Relaxed crystal structures

Ba6N3HI2 (P-3m1), relaxed in r2SCAN+rVV10:
{"group": "P-3m1", "cell": {"a": 4.12, "c": 23.368}, "sites": [["Ba", "2c", 0, 0, 0.2953], ["Ba", "2d", "1/3", "2/3", 0.0624], ["Ba", "2d", "1/3", "2/3", 0.5798], ["N", "1a", 0, 0, 0], ["N", "2d", "1/3", "2/3", 0.3574], ["H", "1b", 0, 0, 0.5], ["I", "2d", "1/3", "2/3", 0.8212]]}

Ba2NH (P-3m1), relaxed in r2SCANh:
{"group": "P-3m1", "cell": {"a": 3.912, "c": 6.95}, "sites": [["Ba", "2d", "1/3", "2/3", 0.2191], ["N", "1a", 0, 0, 0], ["H", "1b", 0, 0, 0.5]]}

Ba2NH (P63/mmc), relaxed in r2SCAN+rVV10:
{"group": "P6_3/mmc", "cell": {"a": 3.878, "c": 13.864}, "sites": [["Ba", "4f", "1/3", "2/3", 0.1104], ["N", "2a", 0, 0, 0], ["H", "2b", 0, 0, 0.25]]}

KBa2NH2 (R-3m), relaxed in r2SCAN+rVV10:
{"group": "R-3m", "cell": {"a": 3.9, "c": 30.508}, "sites": [["Ba", "6c", 0, 0, 0.2833], ["N", "3a", 0, 0, 0], ["H", "6c", 0, 0, 0.1132], ["K", "3b", 0, 0, 0.5]]}
